Relaxed structures from a DFT study of these cases:
- an O vacancy near the interface of amorphous Al2O3 on amorphous In3GaZn2O8
- an O vacancy with added 2 H near the interface of amorphous Al2O3 on amorphous In3GaZn2O8

They can include metastable forms and reference structures, such as a clean host or a free molecule. Learned potentials proposed many of the starting structures, and made any amorphous part.

A periodic cell (Al52Ga10H2In30O157Zn20), relaxed in r2SCAN:
271
Lattice="11 0 0 0 11 0 0 0 26.1985" pbc="T T T"
O 0.516 10.299 0
In 8.347 3.521 0.241
O 7.436 9.456 0.24
In 2.575 3.678 0.583
O 5.6 7.065 0.559
Zn 3.518 0.354 0.761
Zn 6.864 0.239 0.853
O 9.333 5.227 0.875
O 1.107 7.796 0.939
H 0.796 10.708 0.855
In 3.554 7.351 1.04
O 5.93 3.132 1.121
Ga 5.76 5.152 1.053
In 9.112 8.961 1.308
O 3.867 5.176 1.39
Zn 0.005 2.456 1.548
In 0.213 5.904 1.51
O 9.132 2.297 1.683
O 3.194 9.614 1.659
O 3.266 2.015 1.896
O 1.045 3.955 2.255
O 5.762 0.076 2.429
O 0.811 0.755 2.399
Zn 1.474 9.122 2.365
O 9.429 7.364 2.498
Zn 8.492 5.571 2.646
O 8.797 10.553 2.569
O 6.566 5.568 2.715
In 5.306 2.102 2.813
O 3.843 7.273 3.098
Ga 10.34 0.095 3.436
Ga 2.279 1.474 3.427
Zn 4.129 5.171 3.411
Zn 8.839 2.691 3.544
In 4.327 9.453 3.524
O 0.641 6.539 3.584
O 0.174 9.406 3.696
O 7.142 1.906 3.943
O 9.472 4.471 3.999
O 6.22 8.834 4.046
O 3.487 0.315 4.247
O 4.731 3.526 4.206
Ga 10.19 7.636 4.228
In 7.254 10.659 4.226
In 0.665 4.376 4.335
Zn 2.373 7.089 4.438
O 10.045 1.462 4.572
In 6.485 6.83 4.59
O 2.662 5.243 4.804
O 1.762 2.527 4.85
O 8.571 7.088 5.108
O 2.989 8.722 5.248
Zn 1.2 9.46 5.45
In 6.317 2.832 5.648
O 8.832 10.112 5.633
O 6.877 4.951 5.691
O 10.896 8.047 5.949
O 6.275 0.411 5.984
Zn 4.252 0.451 6.045
In 8.982 4.944 6.099
In 3.175 3.883 6.209
O 0.128 4.841 6.298
O 5.177 6.919 6.262
In 9.223 0.995 6.49
Zn 1.219 1.574 6.531
O 4.504 2.328 6.601
O 8.149 2.895 6.737
In 8.902 8.383 6.946
O 1.154 10.649 6.912
Zn 0.413 6.53 7.151
In 3.93 8.236 7.186
Zn 5.892 5.473 7.328
O 10.64 2.019 7.49
O 2.139 2.838 7.739
O 9.406 6.388 7.709
O 4.28 10.294 7.659
O 1.817 7.739 7.922
In 6.434 10.744 8.021
O 4.2 4.7 8.074
O 7.165 8.724 8.066
Ga 0.95 9.445 8.265
O 8.377 0.535 8.397
In 4.015 2.531 8.703
O 10.188 9.118 8.826
O 5.963 1.703 8.902
In 7.809 2.751 8.851
O 6.853 4.801 8.928
In 0.394 3.015 9.101
Zn 8.643 5.587 9.296
O 4.392 8.028 9.317
O 9.464 3.838 9.737
Zn 2.315 7.477 9.863
O 1.812 9.649 9.892
In 3.942 10.124 9.89
O 3.232 1.105 10.037
In 6.584 8.188 10.017
In 4.865 5.193 10.058
In 9.252 0.051 10.208
O 6.064 10.249 10.256
O 10.827 1.356 10.409
O 1.825 3.706 10.424
Ga 10.187 8.023 10.381
O 8.531 7.179 10.468
Zn 1.458 0.427 10.686
O 4.652 3.239 10.722
O 0.569 6.889 10.682
Zn 5.979 1.637 10.916
O 7.963 1.672 10.9
O 3.232 6.264 11.097
O 6.044 6.457 11.216
Ga 3.021 2.689 11.549
O 9.88 9.496 11.554
In 9.281 2.951 11.847
In 1.456 5.267 11.874
O 3.744 9.528 12.021
Zn 7.897 6.343 12.177
O 2.099 1.25 12.348
In 4.5 7.472 12.304
O 10.822 4.076 12.512
O 6.277 8.588 12.641
O 5.288 1.246 12.683
O 7.999 4.504 12.678
Zn 5.542 10.363 12.711
O 2.886 3.998 12.865
O 10.017 1.42 13.321
Ga 9.935 8.934 13.318
Ga 0.838 1.44 13.62
O 8.713 7.53 13.551
In 2.453 9.481 13.63
O 0.636 8.35 13.753
O 3.403 7.552 14.012
Ga 5.881 2.034 14.199
Al 10.973 4.22 14.241
O 1.008 5.609 14.175
O 5.663 3.885 14.276
Al 7.492 4.184 14.324
Zn 3.83 4.482 14.35
O 7.684 2.4 14.528
In 7.139 8.543 14.55
O 6.356 10.482 14.648
O 1.274 10.926 14.579
O 0.911 2.846 14.796
O 9.4 9.92 14.823
Al 0.775 7.093 14.992
In 9.168 1.086 15.228
O 9.494 4.454 15.22
O 7.282 5.67 15.39
O 3.081 9.422 15.726
Al 3.649 7.668 15.837
O 5.236 1.581 15.937
O 4.034 5.781 15.879
O 10.229 7.262 15.893
O 5.625 7.691 15.915
Al 8.956 6.016 15.994
Al 1.805 10.533 16.249
Al 6.154 0.084 16.265
O 2.987 3.541 16.303
O 1.938 6.957 16.286
Al 9.763 8.965 16.305
Al 5.748 5.861 16.382
Al 1.224 2.654 16.557
O 8.083 8.44 16.617
Al 2.366 5.223 16.658
O 7.834 0.402 16.798
O 10.387 2.068 16.776
O 2.053 1.139 16.878
Al 4.525 2.888 16.943
O 0.273 9.742 16.943
O 0.632 4.361 17.054
Al 9.764 3.667 17.315
O 5.705 4.207 17.252
O 5.505 9.878 17.374
Al 6.523 8.296 17.458
O 8.878 5.249 17.601
O 8.029 2.94 17.791
O 3.881 7.79 17.846
O 6.592 6.441 17.964
Al 7.254 4.503 18.112
O 2.575 10.278 18.242
Al 7.908 1.286 18.317
Al 4.082 9.449 18.3
O 4.171 2.039 18.436
O 2.534 5.344 18.422
Al 2.513 1.153 18.696
Al 0.819 9.667 18.669
O 1.415 2.62 18.76
Al 2.678 7.015 18.873
Al 1.077 4.433 19.041
O 6.461 0.662 19.163
O 10.178 3.575 19.187
O 1.305 8.05 19.17
O 6.819 8.606 19.217
O 10.137 9.158 19.291
O 9.294 0.959 19.378
O 0.765 0.274 19.541
Al 10.855 1.926 19.48
O 0.035 5.82 19.506
Al 7.205 6.883 19.66
Al 5.03 1.583 19.926
O 7.488 4.784 19.877
Al 10.645 7.509 19.926
Al 9.418 5.114 19.968
O 8.902 6.886 20.053
O 4.521 9.435 20.105
Al 6.372 10.06 20.244
Al 9.465 10.432 20.258
O 3.31 0.927 20.413
O 3.416 6.86 20.476
O 1.836 4.368 20.841
O 5.91 6.461 20.817
O 5.867 2.898 20.89
O 7.957 10.258 21.067
O 0.409 1.996 21.242
Al 6.092 4.714 21.241
Al 4.803 7.835 21.195
Al 0.952 0.288 21.425
O 5.54 0.414 21.383
Al 2.941 5.556 21.546
O 2.038 9.88 21.546
Al 3.764 10.513 21.476
O 9.737 4.812 21.738
O 0.117 7.533 21.656
O 10.412 10.488 21.73
O 6.144 8.81 21.918
Al 1.364 3.184 22.05
O 4.359 4.646 22.123
Al 6.407 1.775 22.202
Al 1.706 8.214 22.339
O 3.634 8.348 22.524
Al 0.151 5.863 22.564
Al 7.533 9.536 22.608
O 8.11 2.179 22.659
O 1.942 6.4 22.73
Al 8.683 3.912 22.84
O 7.123 4.808 22.762
O 2.789 2.513 22.918
O 0.677 4.17 23.286
O 3.944 10.939 23.305
O 1.056 0.54 23.389
O 8.978 8.907 23.43
Al 10.435 10.019 23.394
Al 4.152 3.499 23.463
O 5.559 2.404 23.629
O 7.018 10.981 23.608
Al 2.697 1.014 23.852
O 0.731 8.87 23.919
O 5.017 6.396 24.034
O 10.317 6.181 24.116
Al 4.181 7.874 24.109
Al 8.294 1.193 24.174
Al 6.555 5.694 24.208
Al 5.368 10.759 24.35
O 9.806 0.35 24.465
O 9.26 3.736 24.487
Al 9.248 7.467 24.451
O 5.4 9.045 24.729
O 7.571 7.067 24.782
Al 10.965 4.255 24.895
Al 0.474 0.925 25.129
O 4.026 3.444 25.232
O 2.936 8.101 25.324
O 2.309 1.005 25.533
O 6.583 4.536 25.538
O 7.436 1.763 25.596
Al 5.663 2.59 25.567
Al 1.294 8.673 25.59
O 0.216 2.56 25.74
O 5.132 0.746 25.796
Al 6.511 8.148 25.77
H 9.832 8.198 25.857
O 1.149 5.045 25.977

A periodic cell (Al52Ga10H2In30O157Zn20, charge +2), relaxed in r2SCAN:
271
Lattice="11 0 0 0 11 0 0 0 26.1985" pbc="T T T"
O 7.452 9.447 0.245
In 8.28 3.492 0.268
O 5.58 7.035 0.511
In 2.567 3.716 0.563
O 10.908 10.413 0.621
O 1.189 7.579 0.703
Zn 6.768 0.166 0.816
Zn 3.483 0.331 0.755
O 9.287 5.191 0.902
Ga 5.758 5.185 1.01
O 5.967 3.139 1.107
In 3.49 7.383 1.056
In 9.274 9.2 1.167
O 3.867 5.167 1.363
In 0.105 5.984 1.436
Zn 1.23 9.417 1.606
O 3.185 9.573 1.623
O 9.148 2.307 1.692
Zn 0.002 2.568 1.703
O 3.276 2.051 1.858
O 1.066 4.133 2.201
O 5.736 0.076 2.437
O 9.453 7.496 2.389
O 0.843 1.004 2.576
Zn 8.492 5.697 2.632
O 6.575 5.6 2.693
O 8.775 10.534 2.705
In 5.304 2.112 2.784
O 3.923 7.244 3.124
Zn 4.049 5.119 3.314
Ga 10.387 0.134 3.395
Ga 2.344 1.585 3.462
Zn 8.821 2.717 3.542
O 0.284 9.446 3.515
In 4.292 9.539 3.451
O 0.523 6.537 3.552
H 1.424 6.881 3.62
O 7.109 1.964 3.921
O 9.466 4.517 3.973
Ga 10.124 7.879 4.122
O 6.14 8.903 4.128
O 3.577 0.444 4.228
O 4.688 3.546 4.174
In 7.266 10.686 4.23
In 0.634 4.41 4.332
In 6.483 6.895 4.491
O 9.999 1.481 4.57
O 2.625 5.316 4.804
O 1.779 2.64 4.873
Zn 3.313 7.046 4.999
O 8.552 7.178 5.007
O 3.134 8.91 5.285
Zn 1.27 9.443 5.278
In 6.319 2.907 5.614
O 6.842 5.069 5.652
O 8.821 10.14 5.663
O 10.891 8.127 5.84
Zn 4.306 0.528 6.031
O 6.32 0.482 5.986
In 8.97 5.03 6.054
In 3.14 3.899 6.195
O 4.984 6.953 6.151
O 0.122 4.91 6.277
In 9.223 1.045 6.476
Zn 1.215 1.583 6.529
O 4.536 2.412 6.59
O 8.146 2.989 6.691
O 1.159 10.661 6.759
In 8.89 8.444 6.931
Zn 0.428 6.633 7.04
Zn 5.828 5.51 7.27
In 4.034 8.434 7.281
O 10.641 2.09 7.457
O 9.389 6.463 7.634
O 2.153 2.835 7.72
O 4.305 10.459 7.695
O 1.863 7.818 7.825
O 4.165 4.775 8.037
O 7.092 8.735 8.015
In 6.463 10.816 8.03
Ga 0.969 9.512 8.162
O 8.401 0.585 8.377
In 4.026 2.585 8.696
O 10.214 9.152 8.738
In 7.811 2.824 8.817
O 5.984 1.782 8.885
O 6.834 4.886 8.853
In 0.396 3.069 9.088
Zn 8.636 5.652 9.239
O 4.41 8.137 9.331
O 9.453 3.903 9.663
Zn 2.311 7.563 9.808
O 1.835 9.721 9.792
O 3.254 1.17 10.037
In 4.865 5.238 10.04
In 6.612 8.265 10.046
In 3.973 10.214 9.96
In 9.259 0.118 10.203
O 6.113 10.321 10.212
O 10.847 1.394 10.345
O 1.875 3.773 10.348
Ga 10.203 8.085 10.318
O 8.543 7.243 10.401
O 0.576 6.942 10.584
Zn 1.47 0.471 10.657
O 4.666 3.292 10.696
Zn 5.991 1.701 10.921
O 7.969 1.716 10.852
O 3.241 6.344 11.027
O 6.053 6.509 11.162
Ga 3.019 2.751 11.534
O 9.891 9.548 11.494
In 9.26 2.975 11.83
In 1.474 5.334 11.81
O 3.742 9.567 12.028
Zn 7.923 6.374 12.124
O 2.086 1.309 12.307
In 4.509 7.5 12.292
O 10.873 4.038 12.361
O 7.947 4.521 12.549
O 6.285 8.629 12.585
O 5.306 1.277 12.672
O 2.92 4.086 12.817
Zn 5.535 10.396 12.792
O 10.01 1.414 13.274
Ga 9.938 8.987 13.281
O 8.714 7.588 13.458
Ga 0.828 1.452 13.59
O 0.639 8.406 13.725
In 2.469 9.493 13.663
O 0.935 5.69 13.978
O 3.427 7.548 14.001
Al 10.966 4.259 14.087
Ga 5.876 2.099 14.19
O 5.683 3.941 14.232
Al 7.545 4.234 14.248
Zn 3.845 4.527 14.338
O 7.691 2.432 14.459
In 7.133 8.499 14.541
O 1.34 10.991 14.591
O 0.916 2.914 14.704
O 6.331 10.432 14.651
O 9.416 9.942 14.799
O 9.443 4.537 14.929
Al 0.764 7.101 14.932
In 9.128 1.091 15.194
O 7.286 5.726 15.318
O 3.057 9.389 15.739
O 10.214 7.258 15.834
O 5.227 1.574 15.901
O 4.051 5.768 15.905
Al 8.984 5.964 15.913
Al 3.644 7.637 15.85
O 5.618 7.685 15.924
O 1.925 6.878 16.217
Al 6.127 0.061 16.259
O 2.991 3.528 16.282
Al 9.768 8.965 16.281
Al 1.819 10.547 16.282
Al 1.207 2.661 16.443
Al 5.781 5.85 16.362
O 8.08 8.478 16.59
O 10.375 2.079 16.681
Al 2.396 5.199 16.713
O 7.805 0.401 16.773
O 2.001 1.172 16.924
Al 4.53 2.87 16.938
O 0.282 9.73 16.928
O 0.644 4.291 17.103
O 5.737 4.177 17.207
O 5.493 9.852 17.385
Al 9.765 3.561 17.452
O 8.883 5.137 17.48
Al 6.545 8.286 17.459
O 8.031 2.868 17.861
O 6.641 6.408 17.941
O 3.866 7.741 17.892
Al 7.269 4.454 18.09
O 2.59 10.268 18.222
Al 7.904 1.204 18.339
Al 4.086 9.407 18.338
O 4.195 2.026 18.438
O 2.545 5.304 18.483
Al 2.518 1.153 18.726
Al 0.832 9.617 18.656
O 1.436 2.6 18.953
Al 2.713 6.964 18.977
Al 1.076 4.386 19.069
O 1.316 7.988 19.126
O 6.463 0.587 19.19
O 6.844 8.56 19.221
O 10.149 3.493 19.264
O 10.147 9.078 19.258
O 9.313 0.869 19.372
O 10.977 5.743 19.437
O 0.774 0.217 19.549
Al 10.863 1.855 19.566
Al 7.209 6.832 19.658
Al 5.055 1.526 19.928
O 7.511 4.744 19.861
Al 10.669 7.436 19.884
Al 9.401 5.063 20.033
O 8.905 6.839 20.108
O 4.55 9.36 20.14
Al 6.384 9.989 20.279
Al 9.475 10.332 20.258
O 3.359 0.884 20.411
O 3.341 6.815 20.638
O 5.875 6.367 20.774
O 5.913 2.826 20.912
O 1.704 4.435 21.017
O 7.968 10.226 21.084
Al 6.104 4.636 21.246
O 0.358 1.887 21.317
Al 4.839 7.757 21.285
Al 0.935 0.157 21.419
O 5.558 0.342 21.429
O 2.081 9.786 21.438
Al 3.78 10.468 21.486
O 0.299 7.327 21.569
Al 2.934 5.503 21.729
O 10.43 10.288 21.717
O 9.738 4.77 21.805
O 6.214 8.719 21.949
Al 1.332 3.07 22.094
Al 6.444 1.697 22.224
O 4.31 4.479 22.165
Al 1.77 8.193 22.31
Al 0.192 5.738 22.516
O 3.657 8.338 22.57
Al 7.611 9.469 22.622
O 8.147 2.079 22.745
O 7.172 4.695 22.744
Al 8.715 3.8 22.885
O 2.681 2.341 23.028
O 1.968 6.328 23.033
O 1.009 0.267 23.29
O 0.635 4.065 23.326
O 3.904 10.892 23.334
Al 10.653 9.965 23.45
Al 4.101 3.292 23.462
O 9.068 8.906 23.476
O 5.566 2.303 23.652
O 5.206 6.421 23.702
O 7.025 10.871 23.663
Al 2.516 0.776 23.917
O 0.865 8.635 23.896
Al 6.637 5.656 24.144
Al 4.266 7.768 24.101
Al 8.309 1.039 24.231
O 10.574 6.345 24.169
Al 5.337 10.702 24.346
Al 9.303 7.496 24.494
O 9.864 0.296 24.565
O 9.291 3.769 24.559
O 7.632 7.024 24.783
O 5.34 9.003 24.826
Al 0.018 4.035 24.94
Al 1.312 7.019 24.896
O 3.985 3.339 25.243
O 3.025 7.408 25.234
O 6.556 4.528 25.505
O 2.113 0.595 25.599
O 7.436 1.707 25.616
Al 5.657 2.536 25.559
Al 0.305 0.705 25.664
O 5.1 0.708 25.809
O 1.16 5.155 25.791
Al 6.555 8.117 25.78
O 0.374 2.523 25.895
H 9.819 8.046 25.941

A periodic cell (Al52Ga10H2In30O157Zn20, charge +2), relaxed in r2SCAN:
271
Lattice="11 0 0 0 11 0 0 0 26.1985" pbc="T T T"
O 7.51 9.436 0.235
In 8.29 3.512 0.293
H 1.146 8.239 0.323
O 5.577 7.039 0.516
O 0.01 10.372 0.545
In 2.583 3.727 0.623
Zn 3.557 0.365 0.776
Zn 6.851 0.17 0.867
O 9.32 5.213 0.9
Ga 5.738 5.179 1.043
O 5.947 3.142 1.119
In 3.526 7.434 1.1
O 1.257 7.801 1.182
In 9.352 9.226 1.171
O 3.857 5.191 1.414
In 0.113 6.024 1.558
O 9.155 2.317 1.706
Zn 0.016 2.504 1.721
O 3.225 9.654 1.677
O 3.26 2.048 1.902
Zn 1.302 9.905 1.951
O 1.06 4.107 2.168
O 5.75 0.102 2.441
O 9.489 7.508 2.361
Zn 8.472 5.734 2.635
O 0.835 0.911 2.651
O 6.56 5.622 2.707
O 8.749 10.592 2.653
In 5.311 2.128 2.807
O 3.924 7.275 3.133
Zn 4.115 5.205 3.427
Ga 2.348 1.594 3.518
Zn 8.804 2.778 3.546
In 4.271 9.5 3.54
Ga 10.267 0.141 3.563
O 0.602 6.567 3.613
O 0.209 9.502 3.621
O 7.121 1.978 3.939
O 9.477 4.553 3.955
Ga 10.191 7.781 4.125
O 4.706 3.551 4.183
O 6.14 8.923 4.16
In 7.23 10.713 4.218
O 3.549 0.411 4.273
In 0.662 4.472 4.335
Zn 2.345 7.161 4.353
O 9.997 1.584 4.614
In 6.441 6.903 4.566
O 2.655 5.319 4.822
O 1.762 2.656 4.892
O 8.555 7.178 4.982
O 2.958 8.779 5.2
Zn 1.178 9.534 5.368
In 6.295 2.907 5.638
O 8.868 10.203 5.583
O 6.866 5.03 5.653
O 10.865 8.127 5.885
O 6.317 0.507 5.997
Zn 4.286 0.53 6.07
In 8.967 5.017 6.052
O 5.118 6.927 6.222
In 3.131 3.971 6.255
O 0.11 4.896 6.297
In 9.174 1.083 6.5
Zn 1.182 1.638 6.543
O 4.49 2.414 6.597
O 8.118 2.985 6.734
In 8.899 8.452 6.87
O 1.166 10.705 6.852
Zn 0.386 6.611 7.087
In 3.907 8.284 7.126
Zn 5.874 5.522 7.308
O 10.612 2.078 7.503
O 9.361 6.455 7.639
O 4.288 10.323 7.613
O 2.121 2.875 7.749
O 1.804 7.795 7.848
O 7.15 8.746 7.969
In 6.431 10.774 8.015
O 4.178 4.753 8.066
Ga 0.947 9.504 8.208
O 8.366 0.565 8.385
In 3.998 2.562 8.705
In 7.777 2.799 8.847
O 10.188 9.163 8.765
O 5.95 1.735 8.896
O 6.829 4.855 8.892
In 0.375 3.054 9.124
Zn 8.641 5.623 9.245
O 4.38 8.05 9.234
O 9.432 3.874 9.702
Zn 2.297 7.524 9.805
O 1.817 9.671 9.834
In 6.572 8.181 9.92
In 3.954 10.124 9.879
O 3.262 1.094 9.996
In 4.831 5.222 10.049
In 9.262 0.089 10.188
O 6.08 10.227 10.187
Ga 10.172 8.065 10.323
O 10.851 1.359 10.37
O 1.854 3.763 10.383
O 8.515 7.22 10.4
O 0.544 6.916 10.588
Zn 1.494 0.456 10.651
O 4.64 3.266 10.712
Zn 5.956 1.648 10.913
O 7.949 1.682 10.866
O 3.216 6.33 11.051
O 6.028 6.504 11.151
O 9.873 9.522 11.509
Ga 3.006 2.768 11.561
In 9.227 2.964 11.841
In 1.44 5.333 11.83
O 3.736 9.54 12.009
Zn 7.886 6.386 12.13
O 2.102 1.309 12.305
In 4.497 7.488 12.297
O 10.843 4.026 12.386
O 7.947 4.531 12.59
O 5.306 1.239 12.675
O 6.262 8.581 12.657
O 2.901 4.1 12.84
Zn 5.532 10.356 12.772
O 10.003 1.397 13.275
Ga 9.931 8.959 13.286
O 8.716 7.557 13.49
Ga 0.82 1.444 13.567
In 2.469 9.482 13.651
O 0.635 8.4 13.752
O 0.908 5.679 14.005
O 3.411 7.536 14.013
Al 10.944 4.245 14.108
Ga 5.882 2.061 14.187
O 5.677 3.907 14.252
Al 7.528 4.216 14.274
Zn 3.856 4.527 14.339
O 7.692 2.414 14.468
In 7.139 8.502 14.562
O 1.345 10.99 14.58
O 0.913 2.899 14.695
O 6.348 10.444 14.658
O 9.408 9.919 14.807
O 9.445 4.499 15.011
Al 0.762 7.094 14.954
In 9.124 1.062 15.185
O 7.282 5.703 15.352
O 3.053 9.386 15.745
O 5.231 1.561 15.909
O 4.049 5.762 15.913
Al 8.976 5.963 15.944
O 10.217 7.247 15.87
Al 3.641 7.637 15.851
O 5.614 7.682 15.942
O 1.926 6.868 16.239
Al 6.133 0.053 16.268
O 2.989 3.516 16.282
Al 9.766 8.957 16.293
Al 1.813 10.546 16.267
Al 1.205 2.643 16.422
Al 5.773 5.853 16.379
O 8.081 8.46 16.613
O 10.375 2.054 16.673
Al 2.405 5.186 16.71
O 7.814 0.382 16.787
O 1.999 1.165 16.932
Al 4.533 2.862 16.928
O 0.281 9.736 16.928
O 0.645 4.268 17.095
O 5.723 4.177 17.218
Al 9.746 3.544 17.407
O 5.495 9.851 17.402
O 8.878 5.137 17.523
Al 6.539 8.281 17.474
O 8.02 2.86 17.848
O 3.869 7.74 17.903
O 6.627 6.406 17.961
Al 7.254 4.445 18.092
O 2.595 10.272 18.244
Al 7.914 1.196 18.342
O 4.205 2.025 18.433
Al 4.087 9.406 18.351
O 2.531 5.288 18.49
Al 2.532 1.156 18.725
Al 0.831 9.621 18.651
O 1.447 2.592 18.987
Al 1.036 4.367 19.017
Al 2.697 6.959 18.955
O 1.305 7.985 19.103
O 6.474 0.584 19.201
O 10.153 3.473 19.227
O 6.838 8.557 19.24
O 10.14 9.073 19.256
O 9.311 0.864 19.393
O 10.958 5.731 19.405
O 0.767 0.203 19.568
Al 10.867 1.844 19.575
Al 7.197 6.829 19.672
Al 5.072 1.538 19.921
O 7.486 4.737 19.861
Al 10.661 7.423 19.855
Al 9.377 5.04 19.976
O 8.899 6.823 20.11
O 4.554 9.364 20.166
Al 6.394 9.993 20.289
Al 9.483 10.322 20.273
O 3.375 0.906 20.412
O 3.323 6.826 20.625
O 5.864 6.373 20.805
O 5.921 2.828 20.915
O 1.617 4.459 21.061
O 7.977 10.201 21.104
Al 6.107 4.635 21.25
O 0.357 1.863 21.338
Al 4.826 7.768 21.307
Al 0.941 0.143 21.435
O 5.571 0.35 21.437
O 2.118 9.8 21.444
O 0.355 7.273 21.512
Al 3.808 10.513 21.483
O 9.723 4.688 21.74
Al 2.945 5.475 21.671
O 10.452 10.253 21.729
O 6.198 8.716 21.992
Al 1.329 3.041 22.121
O 4.306 4.466 22.139
Al 6.433 1.712 22.24
Al 1.783 8.195 22.245
Al 0.197 5.623 22.362
O 3.632 8.259 22.617
Al 7.611 9.454 22.646
O 8.135 2.069 22.76
O 7.164 4.709 22.754
Al 8.701 3.792 22.887
O 2.701 2.329 23.023
O 1.99 6.234 22.999
O 1.028 0.234 23.338
O 3.927 10.873 23.335
O 0.62 4.021 23.352
Al 4.098 3.316 23.482
O 9.075 8.883 23.486
Al 10.653 9.927 23.462
O 5.565 2.335 23.665
O 7.026 10.847 23.694
O 5.129 6.352 23.834
O 0.86 8.553 23.839
Al 2.552 0.772 23.929
O 10.543 6.276 24.007
Al 6.62 5.646 24.175
Al 4.197 7.725 24.183
Al 8.305 1.031 24.25
Al 5.343 10.668 24.377
Al 9.323 7.443 24.466
O 9.865 0.287 24.557
O 9.268 3.777 24.563
Al 1.321 6.781 24.588
O 7.632 7.02 24.775
O 5.297 8.973 24.875
Al 10.981 4.068 24.965
O 3.971 3.356 25.263
O 2.868 7.413 25.294
O 6.566 4.52 25.533
O 2.165 0.645 25.614
Al 0.347 0.716 25.607
O 7.452 1.712 25.637
Al 5.667 2.54 25.575
O 5.128 0.712 25.807
O 1.09 5.289 25.789
Al 6.573 8.115 25.797
O 0.385 2.545 25.896
H 9.921 7.97 25.911
